Relaxed surfaces of HfZr2N2 (P-3m1)

Miller indices refer to the conventional cell with roughly a = 3.2 Å, c = 7.8 Å. A slab's termination, or an adsorbate's site, needn't be the most stable one. Unless it was free, the lattice is the bulk crystal's, which may come from another functional.

A (10-12) slab (6 Hf, 12 N and 12 Zr atoms), relaxed in r2SCAN+rVV10:
30
Lattice="3.1925 0 0 0 9.7493 0 0 0 26.4924" pbc="T T F"
N 0 9.733 7.423
Zr 1.596 1.568 7.594
N 0 6.617 7.581
Zr 1.596 4.983 7.654
Hf 1.596 8.212 7.671
Zr 0 0.148 9.827
Zr 0 3.363 9.798
N 1.596 8.165 9.762
N 1.596 5.08 9.867
Hf 0 6.613 9.875
Zr 1.596 1.799 12.11
Hf 1.596 5.033 12.102
N 0 6.591 12.068
Zr 1.596 8.3 12.105
N 0 3.496 12.171
N 1.596 5.026 14.322
Zr 0 0.222 14.387
N 1.596 1.931 14.424
Hf 0 3.489 14.39
Zr 0 6.723 14.383
Hf 1.596 1.909 16.617
N 0 3.442 16.625
N 0 0.357 16.73
Zr 1.596 5.159 16.694
Zr 1.596 8.374 16.666
Hf 0 0.31 18.822
Zr 0 3.539 18.838
N 1.596 1.905 18.912
Zr 0 6.954 18.898
N 1.596 8.539 19.069

A (10-11) slab (6 Hf, 12 N and 12 Zr atoms), relaxed in r2SCAN+rVV10:
30
Lattice="3.1925 0 0 1.5962 8.4922 0 0 0 29.81" pbc="T T F"
Zr 1.596 2.117 7.681
N 3.192 0.629 7.877
Hf 3.192 7.724 8.523
N 1.596 6.209 8.823
Zr 3.192 4.679 9.202
Zr 3.192 1.428 10.158
N 3.192 8.222 10.558
Hf 1.596 6.736 11.049
N 3.192 5.266 11.422
Zr 1.596 3.639 11.839
Zr 1.596 0.454 12.748
N 1.596 7.296 13.178
Hf 3.192 5.805 13.609
N 1.596 4.327 14.057
Zr 3.192 2.667 14.433
Zr 1.596 8.016 15.377
N 3.192 6.357 15.753
Hf 1.596 4.878 16.201
N 3.192 3.388 16.632
Zr 1.596 1.737 17.062
Zr 3.192 7.045 17.971
N 1.596 5.418 18.388
Hf 3.192 3.947 18.761
N 1.596 2.462 19.252
Zr 3.192 0.764 19.652
Zr 1.596 6.004 20.607
N 3.192 4.474 20.987
Hf 1.596 2.96 21.287
N 3.192 1.563 21.933
Zr 1.596 0.075 22.129

A (10-14) slab (7 Hf, 14 N and 14 Zr atoms), relaxed in r2SCAN+rVV10:
35
Lattice="3.1925 0 0 0 13.6667 0 0 0 26.9209" pbc="T T F"
Zr 0 1.762 7.684
N 1.596 3.295 8.123
Hf 0 4.749 8.752
N 1.596 6.256 9.013
Zr 1.596 13.139 9.093
N 0 1.016 9.747
Zr 0 7.685 9.68
Hf 1.596 2.475 10.273
N 0 3.988 10.695
Zr 0 10.827 10.774
Zr 1.596 5.599 11.339
N 1.596 12.404 11.338
Hf 0 0.221 11.822
N 1.596 1.695 12.325
Zr 1.596 8.63 12.347
Zr 0 3.303 12.894
N 0 10.204 12.999
Hf 1.596 11.672 13.46
N 0 13.141 13.922
Zr 0 6.375 14.027
Zr 1.596 1.048 14.574
N 1.596 7.983 14.596
Hf 0 9.458 15.099
Zr 1.596 4.079 15.582
N 1.596 10.941 15.583
Zr 0 12.518 16.147
N 0 5.691 16.226
Hf 1.596 7.204 16.648
Zr 0 1.993 17.241
N 0 8.663 17.174
Zr 1.596 10.206 17.828
N 1.596 3.422 17.908
Hf 0 4.93 18.169
N 1.596 6.383 18.798
Zr 0 7.916 19.237

A (10-13) slab (6 Hf, 12 N and 12 Zr atoms), relaxed in r2SCAN+rVV10:
30
Lattice="3.1925 0 0 1.5962 11.5442 0 0 0 25.9049" pbc="T T F"
Zr 3.192 2.505 7.641
N 1.596 4.087 7.886
Hf 3.192 5.622 8.291
N 1.596 7.154 8.33
Zr 3.192 8.661 8.796
Zr 1.596 0.416 9.419
N 3.192 2.08 9.786
Hf 1.596 3.59 10.122
N 3.192 5.149 10.32
Zr 1.596 6.838 10.726
Zr 1.596 9.984 11.314
N 1.596 0.079 11.74
Hf 3.192 1.604 11.982
N 1.596 3.135 12.276
Zr 3.192 4.794 12.606
Zr 3.192 7.988 13.299
N 1.596 9.647 13.629
Hf 3.192 11.178 13.923
N 3.192 1.159 14.165
Zr 1.596 2.798 14.591
Zr 1.596 5.944 15.179
N 3.192 7.633 15.585
Hf 1.596 9.192 15.783
N 3.192 10.702 16.119
Zr 3.192 0.822 16.486
Zr 3.192 4.121 17.109
N 1.596 5.628 17.575
Hf 3.192 7.16 17.614
N 1.596 8.695 18.019
Zr 3.192 10.277 18.264

A (11-25) slab (10 Hf, 20 N and 20 Zr atoms), relaxed in r2SCAN+rVV10:
50
Lattice="5.5295 0 0 2.7648 11.3214 0 0 0 25.9362" pbc="T T F"
Zr 1.489 1.709 7.514
N 3.43 11.139 7.68
Hf 2.607 9.202 8.042
N 7.268 7.128 8.17
Zr 6.463 5.149 8.346
Zr 4.457 0.773 8.688
N 6.445 9.969 8.816
N 4.665 5.909 9.238
Hf 5.575 7.991 9.175
Zr 3.724 3.817 9.381
Zr 4.606 10.984 9.686
N 3.63 8.885 9.842
Hf 2.832 6.829 10.111
N 1.844 4.841 10.33
Zr 0.949 2.676 10.457
N 6.458 7.722 11.029
Zr 7.362 9.874 10.979
Hf 5.538 5.695 11.325
N 4.62 3.694 11.505
Zr 3.689 1.577 11.673
Zr 4.58 8.72 12.008
N 3.677 6.57 12.145
Hf 2.76 4.569 12.382
N 1.835 2.57 12.632
Zr 0.944 0.447 12.795
Zr 7.351 7.567 13.142
N 6.46 5.444 13.304
Hf 5.535 3.445 13.555
N 4.617 1.444 13.791
Zr 6.479 10.615 13.928
Zr 4.606 6.437 14.263
N 3.674 4.319 14.431
Hf 2.756 2.319 14.611
N 1.837 0.292 14.907
Zr 3.697 9.461 14.957
Zr 1.816 5.338 15.479
N 0.921 3.173 15.606
Hf 5.462 1.185 15.825
N 7.429 10.45 16.094
Zr 6.453 8.351 16.251
Zr 4.57 4.197 16.555
N 3.629 2.105 16.698
Hf 2.719 0.023 16.761
N 4.614 9.366 17.12
Zr 3.837 7.241 17.248
Zr 1.831 2.865 17.59
N 1.026 0.886 17.766
Hf 2.922 10.134 17.894
N 2.1 8.197 18.256
Zr 6.806 6.304 18.422

A (0001) slab (2 Hf, 4 N and 4 Zr atoms), relaxed in r2SCAN+rVV10:
10
Lattice="3.1925 0 0 -1.5962 2.7648 0 0 0 28.3934" pbc="T T F"
Zr 1.596 0.922 7.536
N 0 1.843 8.924
Hf 0 0 10.171
N 1.596 0.922 11.417
Zr 0 1.843 12.873
Zr 1.596 0.922 15.52
N 0 1.843 16.976
Hf 0 0 18.222
N 1.596 0.922 19.47
Zr 0 1.843 20.857

A (10-15) slab (8 Hf, 16 N and 16 Zr atoms), relaxed in r2SCAN+rVV10:
40
Lattice="3.1925 0 0 1.5962 15.9867 0 0 0 27.5072" pbc="T T F"
Zr 3.192 1.199 7.713
N 1.596 2.672 8.29
Zr 3.192 14.757 8.889
Hf 3.192 4.056 9.062
N 1.596 5.531 9.476
N 3.192 0.246 9.675
Zr 3.192 6.886 10.28
Zr 1.596 12.312 10.271
Hf 1.596 1.64 10.36
N 3.192 3.105 10.918
N 3.192 13.789 11.04
Zr 1.596 4.636 11.72
Zr 3.192 9.896 11.687
Hf 1.596 15.217 11.658
N 1.596 0.645 12.314
N 1.596 11.41 12.418
Zr 3.192 2.195 13.038
Zr 1.596 7.548 13.035
Hf 3.192 12.829 13.046
N 1.596 14.251 13.66
N 3.192 9.053 13.847
Zr 3.192 5.122 14.469
Hf 1.596 10.475 14.461
Zr 3.192 15.756 14.472
N 3.192 11.894 15.09
N 1.596 6.673 15.193
Zr 1.596 2.682 15.787
Hf 3.192 8.088 15.85
Zr 1.596 13.408 15.821
N 1.596 9.515 16.467
N 3.192 4.213 16.589
Hf 1.596 5.678 17.147
Zr 3.192 0.432 17.227
Zr 3.192 10.992 17.236
N 3.192 7.071 17.832
N 1.596 1.786 18.031
Hf 3.192 3.261 18.445
Zr 1.596 8.547 18.618
N 1.596 4.646 19.217
Zr 3.192 6.119 19.794

A (10-17) slab (10 Hf, 20 N and 20 Zr atoms), relaxed in r2SCAN+rVV10:
50
Lattice="3.1925 0 0 1.5962 20.953 0 0 0 28.0773" pbc="T T F"
Zr 3.192 0.399 7.737
N 1.596 1.788 8.49
Zr 3.192 18.802 8.604
Hf 3.192 3.066 9.427
N 1.596 20.166 9.566
Zr 1.596 16.218 9.677
N 1.596 4.478 10.02
Hf 1.596 0.508 10.418
N 3.192 17.582 10.613
Zr 3.192 13.673 10.722
Zr 3.192 5.721 10.986
N 3.192 1.892 11.153
Hf 1.596 18.911 11.411
Zr 1.596 11.124 11.727
N 1.596 15.046 11.668
Zr 1.596 3.307 12.135
N 3.192 20.23 12.238
Hf 3.192 16.364 12.478
N 3.192 12.488 12.713
Zr 3.192 8.514 12.789
Zr 3.192 0.716 13.142
N 1.596 17.692 13.271
Hf 1.596 13.82 13.528
N 1.596 9.934 13.721
Zr 1.596 6.006 13.802
Zr 3.192 19.071 14.275
N 3.192 15.143 14.356
Hf 3.192 11.257 14.55
N 3.192 7.385 14.806
Zr 3.192 3.407 14.935
Zr 1.596 16.562 15.288
N 1.596 12.588 15.364
Hf 1.596 8.713 15.599
N 1.596 4.847 15.839
Zr 1.596 0.816 15.942
N 3.192 10.031 16.409
Zr 3.192 13.953 16.35
Hf 3.192 6.166 16.667
N 3.192 2.232 16.924
Zr 1.596 19.356 17.091
Zr 1.596 11.404 17.356
N 1.596 7.495 17.464
Hf 1.596 3.616 17.66
N 3.192 20.599 18.058
Zr 3.192 8.858 18.4
N 3.192 4.911 18.511
Hf 3.192 1.058 18.65
Zr 1.596 6.274 19.473
N 1.596 2.336 19.588
Zr 3.192 3.725 20.34

A (10-16) slab (9 Hf, 18 N and 18 Zr atoms), relaxed in r2SCAN+rVV10:
45
Lattice="3.1925 0 0 0 18.4298 0 0 0 27.8585" pbc="T T F"
Zr 0 0.747 7.728
N 1.596 2.176 8.408
Zr 1.596 16.677 8.729
Hf 0 3.503 9.277
N 0 18.089 9.618
N 1.596 4.944 9.793
Zr 0 14.14 9.944
Hf 1.596 0.998 10.397
Zr 0 6.237 10.693
N 1.596 15.564 10.799
N 0 2.42 11.061
Zr 1.596 11.658 11.109
Hf 0 16.934 11.525
Zr 1.596 3.891 11.968
N 0 13.076 12
Zr 0 9.137 12.331
N 1.596 18.297 12.278
Hf 1.596 14.449 12.726
Zr 0 1.356 13.109
N 1.596 10.601 13.188
N 0 15.818 13.448
Zr 1.596 6.688 13.487
Hf 0 11.974 13.929
N 0 8.13 14.41
Zr 1.596 17.259 14.372
Zr 0 4.162 14.749
N 1.596 13.347 14.67
Hf 1.596 9.498 15.132
Zr 0 14.81 15.527
N 1.596 5.651 15.58
Zr 1.596 1.627 15.891
N 0 10.871 15.858
Hf 0 7.013 16.334
Zr 1.596 12.289 16.749
N 0 3.098 16.798
N 1.596 8.384 17.06
Zr 0 17.71 17.165
Hf 1.596 4.52 17.461
Zr 0 9.808 17.914
N 1.596 0.574 18.065
N 0 5.859 18.24
Hf 0 2.015 18.582
Zr 1.596 7.271 19.13
N 1.596 3.342 19.45
Zr 0 4.771 20.13

A (11-26) slab (11 Hf, 22 N and 22 Zr atoms), relaxed in r2SCAN+rVV10:
55
Lattice="5.5295 0 0 0 12.4981 0 0 0 25.3999" pbc="T T F"
Zr 1.572 1.55 7.58
N 0.711 12.135 7.558
Zr 3.698 6.101 7.715
N 4.513 8.084 7.701
Hf 5.411 10.171 7.753
N 3.716 10.861 8.598
Zr 4.53 0.471 8.69
Zr 0.985 4.708 8.667
N 1.903 6.793 8.653
Hf 2.831 8.867 8.767
Zr 3.693 3.432 9.55
N 0.887 9.687 9.526
N 4.622 5.613 9.632
Hf 0.083 7.621 9.606
Zr 1.872 11.799 9.552
Zr 0.928 2.226 10.607
N 3.706 8.426 10.598
N 1.862 4.356 10.698
Hf 2.793 6.385 10.704
Zr 4.618 10.572 10.741
Hf 5.52 5.143 11.64
N 0.93 7.172 11.606
Zr 3.682 1.032 11.707
N 4.609 3.136 11.739
Zr 1.828 9.329 11.664
N 1.829 1.925 12.749
Hf 2.765 3.935 12.7
N 3.701 5.946 12.651
Zr 4.599 8.082 12.688
Zr 0.931 12.287 12.711
N 0.92 4.735 13.661
Zr 1.848 6.839 13.693
Zr 3.702 11.04 13.736
N 4.599 0.699 13.794
Hf 0.01 2.728 13.759
Hf 2.736 1.486 14.696
N 3.667 3.515 14.702
Zr 0.911 9.797 14.659
Zr 4.601 5.645 14.793
N 1.824 11.943 14.802
Hf 5.446 0.25 15.794
N 0.908 2.258 15.768
Zr 1.837 4.439 15.85
Zr 3.657 8.57 15.848
N 4.642 10.682 15.874
Hf 2.698 11.502 16.633
N 3.627 1.078 16.747
Zr 4.545 3.163 16.733
Zr 1 7.4 16.71
N 1.813 9.508 16.801
Hf 0.119 10.198 17.647
Zr 1.831 1.77 17.685
N 1.016 12.285 17.699
Zr 3.958 6.321 17.819
N 4.818 8.234 17.841
